Relaxed structures: FeSb4

One point defect at a time was put into FeSb4: Fe interstitial; N interstitial. The perfect cell has 30 atoms. Its lattice was held, and the atoms relaxed.

FeSb4 (C2221), relaxed in r2SCAN:
{"group": "C222_1", "cell": {"a": 6.026, "b": 12.194, "c": 6.575}, "sites": [["Fe", "4b", 0, 0.3146, 0.25], ["Sb", "8c", 0.1849, 0.3045, 0.8903], ["Sb", "8c", 0.2314, 0.0286, 0.7905]]}

FeSb4 (started in C2221), relaxed in PBEsol:
{"group": "C2", "cell": {"a": 5.998, "b": 12.079, "c": 6.493, "beta": 90.0}, "sites": [["Fe", "2a", 0, 0.8124, 0], ["Fe", "2b", 0, 0.1875, 0.5], ["Sb", "4c", 0.1834, 0.8004, 0.6451], ["Sb", "4c", 0.1834, 0.1997, 0.8548], ["Sb", "4c", 0.2341, 0.4718, 0.963], ["Sb", "4c", 0.2342, 0.5282, 0.537]]}

FeSb4 (C2221), relaxed in HSE06:
{"group": "C222_1", "cell": {"a": 6.003, "b": 12.121, "c": 6.57}, "sites": [["Fe", "4b", 0, 0.3165, 0.25], ["Sb", "8c", 0.1855, 0.3077, 0.8862], ["Sb", "8c", 0.2291, 0.0273, 0.7918]]}

A neutral Fe interstitial in FeSb4 (C2221), 30-atom cell, relaxed in r2SCAN:
31
Lattice="-6.0263 0 6.575 3.0132 -6.097 6.575 3.0132 6.097 6.575" pbc="T T T"
Sb 1.685 0.342 4.62
Fe 0.076 2.278 4.868
Sb -1.541 0.331 5.102
Sb 1.194 -2.398 5.81
Sb 1.18 2.381 7.242
Sb -1.558 -0.339 7.884
Sb 1.485 5.724 7.981
Fe 0.066 -2.265 8.164
Fe 3.085 3.776 8.205
Sb 1.626 -0.344 8.435
Sb -4.351 -0.372 8.452
Sb 1.969 -3.688 9.103
Sb -1.028 2.415 9.105
Sb -1.028 -2.431 10.509
Sb -3.984 3.685 10.517
Sb 1.978 3.665 10.533
Sb 1.631 0.344 11.179
Sb -1.392 -5.849 11.414
Fe -2.911 -3.827 11.471
Fe 0.06 2.267 11.451
Sb -1.54 0.338 11.695
Sb 4.369 0.502 11.835
Sb 1.193 -2.41 12.378
Sb -1.841 3.605 12.463
Sb -1.817 -3.712 13.835
Sb 1.18 2.465 13.755
Sb -1.664 -0.527 14.395
Fe 0.096 -2.294 14.747
Sb 1.621 -0.279 14.81
Sb -0.964 2.386 15.711
Fe -0.285 -0.014 16.398

A neutral Fe interstitial in FeSb4 (C2221), 30-atom cell, relaxed in PBEsol:
31
Lattice="-5.9978 0 6.4928 2.9989 -6.0397 6.4928 2.9989 6.0397 6.4928" pbc="T T T"
Sb 1.657 0.344 4.576
Fe 0.074 2.292 4.808
Sb -1.496 0.321 5.006
Sb 1.194 -2.409 5.769
Sb 1.16 2.413 7.116
Sb -1.53 -0.327 7.802
Sb 1.505 5.668 7.963
Fe 0.067 -2.265 8.062
Fe 3.074 3.706 8.095
Sb -4.343 -0.378 8.313
Sb 1.6 -0.325 8.315
Sb 1.975 -3.584 9.02
Sb -1.019 2.457 9.015
Sb -1.024 -2.464 10.344
Sb -3.992 3.64 10.369
Sb 1.995 3.554 10.377
Sb 1.61 0.331 11.075
Sb -1.369 -5.79 11.279
Fe -2.895 -3.79 11.324
Fe 0.061 2.272 11.306
Sb -1.519 0.336 11.481
Sb 4.358 0.486 11.729
Sb 1.17 -2.436 12.251
Sb -1.848 3.519 12.316
Sb -1.81 -3.652 13.642
Sb 1.162 2.496 13.568
Sb -1.655 -0.512 14.187
Fe 0.089 -2.272 14.567
Sb 1.617 -0.277 14.609
Sb -0.982 2.366 15.527
Fe -0.293 -0.019 16.2

A neutral Fe interstitial in FeSb4 (C2221), 30-atom cell, relaxed in HSE06:
31
Lattice="-6.0033 0 6.5698 3.0016 -6.0606 6.5698 3.0016 6.0606 6.5698" pbc="T T T"
Sb 1.694 0.323 4.6
Fe 0.075 2.234 4.864
Sb -1.564 0.313 5.108
Sb 1.201 -2.344 5.775
Sb 1.186 2.314 7.267
Sb -1.569 -0.322 7.868
Sb 1.45 5.702 7.954
Fe 0.064 -2.227 8.152
Fe 3.075 3.779 8.206
Sb -4.32 -0.349 8.448
Sb 1.641 -0.337 8.442
Sb 1.951 -3.719 9.061
Sb -1.032 2.355 9.066
Sb -1.031 -2.374 10.529
Sb -3.952 3.667 10.517
Sb 1.961 3.693 10.553
Sb 1.642 0.33 11.16
Sb -1.383 -5.825 11.393
Fe 0.057 2.228 11.44
Fe -2.905 -3.821 11.474
Sb -1.551 0.319 11.705
Sb 4.347 0.483 11.821
Sb 1.178 -2.357 12.35
Sb -1.827 3.622 12.436
Sb -1.816 -3.707 13.839
Sb 1.183 2.406 13.759
Sb -1.658 -0.499 14.393
Fe 0.087 -2.26 14.72
Sb 1.621 -0.265 14.821
Sb -0.939 2.37 15.694
Fe -0.272 -0.015 16.39

A neutral N interstitial in FeSb4 (C2221), 30-atom cell, spin-polarized, relaxed in r2SCAN:
31
Lattice="-6.0263 0 6.575 3.0132 -6.097 6.575 3.0132 6.097 6.575" pbc="T T T"
Sb 1.625 0.31 4.682
Fe -0.005 2.197 4.949
Sb -1.603 0.284 5.199
Sb 1.124 -2.401 5.897
Sb 1.149 2.306 7.318
Sb -1.588 -0.314 7.978
Sb 1.461 5.669 7.953
Fe 3.045 3.79 8.233
Fe 0.034 -2.202 8.287
Sb -4.382 -0.393 8.507
Sb 1.725 -0.329 8.604
Sb 1.885 -3.769 9.173
Sb -1.103 2.292 9.156
Sb 1.93 3.645 10.562
Sb -4.168 3.662 10.59
Sb -1.148 -2.378 10.662
Sb -1.403 -5.744 11.302
Fe -3.022 -3.861 11.542
Fe -0.033 2.344 11.468
Sb 1.551 0.321 11.7
Sb 4.392 0.299 11.777
Sb -1.611 0.385 11.794
Sb -1.948 3.7 12.423
Sb 1.088 -2.518 12.477
N 1.41 0.676 13.776
Sb 1.007 2.654 13.817
Sb -1.919 -3.765 13.909
Sb -1.524 -0.384 14.527
Fe -0.006 -2.387 14.837
Sb 1.738 -0.678 15.224
Sb -1.112 2.341 15.741

A neutral N interstitial in FeSb4 (C2221), 30-atom cell, spin-polarized, relaxed in PBEsol:
31
Lattice="-5.9978 0 6.4928 2.9989 -6.0397 6.4928 2.9989 6.0397 6.4928" pbc="T T T"
Sb 1.602 0.312 4.648
Fe -0.008 2.214 4.887
Sb -1.577 0.279 5.088
Sb 1.109 -2.405 5.863
Sb 1.132 2.331 7.194
Sb -1.554 -0.318 7.866
Sb 1.476 5.642 7.871
Fe 3.029 3.733 8.13
Fe 0.029 -2.197 8.178
Sb -4.371 -0.378 8.372
Sb 1.703 -0.342 8.485
Sb 1.864 -3.642 9.095
Sb -1.098 2.28 9.058
Sb -4.138 3.589 10.433
Sb 1.933 3.556 10.4
Sb -1.113 -2.408 10.461
Sb -1.413 -5.687 11.231
Fe -0.021 2.332 11.322
Fe -3.007 -3.789 11.398
Sb 1.53 0.307 11.518
Sb 4.382 0.314 11.601
Sb -1.586 0.374 11.623
Sb -1.944 3.608 12.303
Sb 1.066 -2.543 12.353
N 1.299 0.628 13.606
Sb 1.035 2.648 13.642
Sb -1.932 -3.662 13.716
Sb -1.474 -0.371 14.362
Fe -0.003 -2.393 14.659
Sb 1.739 -0.691 15.075
Sb -1.093 2.376 15.573
